Relaxed structures: YOI on Mo0.25W0.75Te2

In the stack, the two sheets are strained by up to about 3% to share a cell.

The stack (I30Mo5O30Te40W15Y30), relaxed in r2SCAN+rVV10:
150
Lattice="12.3337 0 0 6.1669 18.1582 0 0 0 27.4728" pbc="T T F"
Te 8.229 0.002 7.026
Te 5.143 1.812 7.012
Te 11.31 1.819 7.023
Te 2.055 3.634 7.024
Te 8.228 3.631 7.017
Te 5.139 5.447 7.013
Te 11.312 5.448 7.024
Te 8.228 7.262 7.016
Te 14.389 7.265 7.024
Te 5.139 9.083 7.018
Te 11.315 9.078 7.017
Te 8.222 10.899 7.013
Te 14.395 10.893 7.027
Te 5.139 12.708 7.021
Te 11.311 12.713 7.016
Te 8.223 14.524 7.021
Te 14.393 14.527 7.02
Te 11.311 16.343 7.016
Te 17.475 16.341 7.019
Te 8.221 18.154 7.014
W 6.156 -0.001 8.797
Mo 12.325 -0.001 8.797
W 3.078 1.807 8.789
W 9.249 1.824 8.803
Mo 6.161 3.629 8.787
W 12.322 3.633 8.806
W 9.248 5.442 8.798
W 3.079 5.454 8.799
W 6.154 7.266 8.787
Mo 12.328 7.264 8.806
W 3.081 9.073 8.806
W 9.247 9.089 8.787
Mo 6.163 10.894 8.799
W 12.324 10.897 8.796
W 9.248 12.706 8.795
W 15.412 12.714 8.803
W 6.152 14.523 8.798
Mo 12.33 14.531 8.796
W 9.247 16.342 8.794
W 15.414 16.339 8.8
Te 8.226 0.005 10.58
Te 5.135 1.815 10.565
Te 11.313 1.815 10.588
Te 2.068 3.625 10.573
Te 8.215 3.635 10.577
Te 5.151 5.445 10.561
Te 11.305 5.449 10.59
Te 8.224 7.271 10.555
Te 14.393 7.261 10.592
Te 5.149 9.076 10.582
Te 11.302 9.087 10.574
Te 8.232 10.897 10.573
Te 14.389 10.893 10.581
Te 5.14 12.704 10.583
Te 11.314 12.72 10.572
Te 8.222 14.522 10.573
Te 14.392 14.531 10.58
Te 11.307 16.344 10.58
Te 17.478 16.337 10.579
Te 8.224 18.15 10.566
I 3.388 9.249 14.449
I 14.495 12.877 14.45
I 5.865 14.101 14.449
I 13.261 16.509 14.448
I 2.165 0.79 14.468
I 5.874 1.99 14.47
I 9.568 3.194 14.456
I 13.253 4.41 14.457
I 4.616 5.62 14.474
I 8.328 6.818 14.475
I 12.032 8.03 14.457
I 7.081 10.456 14.457
I 10.786 11.658 14.458
I 9.565 15.306 14.451
I 16.959 17.729 14.453
Y 8.327 0.776 16.367
Y 12.025 1.987 16.367
Y 3.392 3.198 16.37
Y 7.095 4.406 16.371
Y 10.796 5.616 16.368
Y 14.493 6.828 16.368
Y 5.859 8.039 16.369
Y 9.561 9.249 16.369
Y 13.261 10.459 16.366
Y 4.626 11.669 16.365
Y 8.326 12.881 16.366
Y 12.027 14.092 16.366
Y 15.727 15.302 16.365
Y 7.093 16.512 16.367
Y 10.794 17.723 16.368
O 0.309 0.169 17.486
O 6.476 0.169 17.469
O 4.01 1.381 17.489
O 10.176 1.381 17.47
O 1.542 2.591 17.471
O 7.711 2.59 17.49
O 5.244 3.801 17.472
O 11.411 3.801 17.49
O 2.776 5.012 17.49
O 8.945 5.011 17.471
O 6.478 6.222 17.489
O 12.645 6.222 17.472
O 4.01 7.434 17.471
O 10.179 7.433 17.488
O 7.71 8.645 17.469
O 13.878 8.645 17.488
O 5.243 9.854 17.488
O 11.411 9.853 17.47
O 8.944 11.066 17.487
O 15.111 11.065 17.468
O 6.477 12.277 17.467
O 12.644 12.276 17.486
O 10.177 13.485 17.467
O 16.343 13.486 17.485
O 7.71 14.697 17.486
O 13.877 14.696 17.467
O 11.411 15.907 17.487
O 17.577 15.907 17.468
O 8.944 17.117 17.469
O 15.11 17.117 17.487
Y 2.159 0.775 18.589
Y 5.86 1.986 18.59
Y 9.561 3.196 18.592
Y 13.26 4.407 18.592
Y 4.627 5.618 18.59
Y 8.328 6.828 18.589
Y 12.028 8.038 18.59
Y 3.393 9.249 18.591
Y 7.093 10.46 18.589
Y 10.794 11.67 18.589
Y 14.494 12.881 18.589
Y 5.86 14.091 18.589
Y 9.561 15.301 18.589
Y 13.261 16.512 18.59
Y 16.96 17.723 18.589
I 8.327 0.775 20.501
I 12.027 1.985 20.501
I 3.393 3.196 20.501
I 7.094 4.407 20.501
I 10.794 5.618 20.502
I 14.494 6.828 20.501
I 5.861 8.039 20.501
I 9.56 9.249 20.5
I 13.26 10.46 20.501
I 4.627 11.671 20.5
I 8.327 12.881 20.5
I 12.027 14.091 20.5
I 15.727 15.302 20.5
I 7.093 16.512 20.5
I 10.793 17.722 20.5
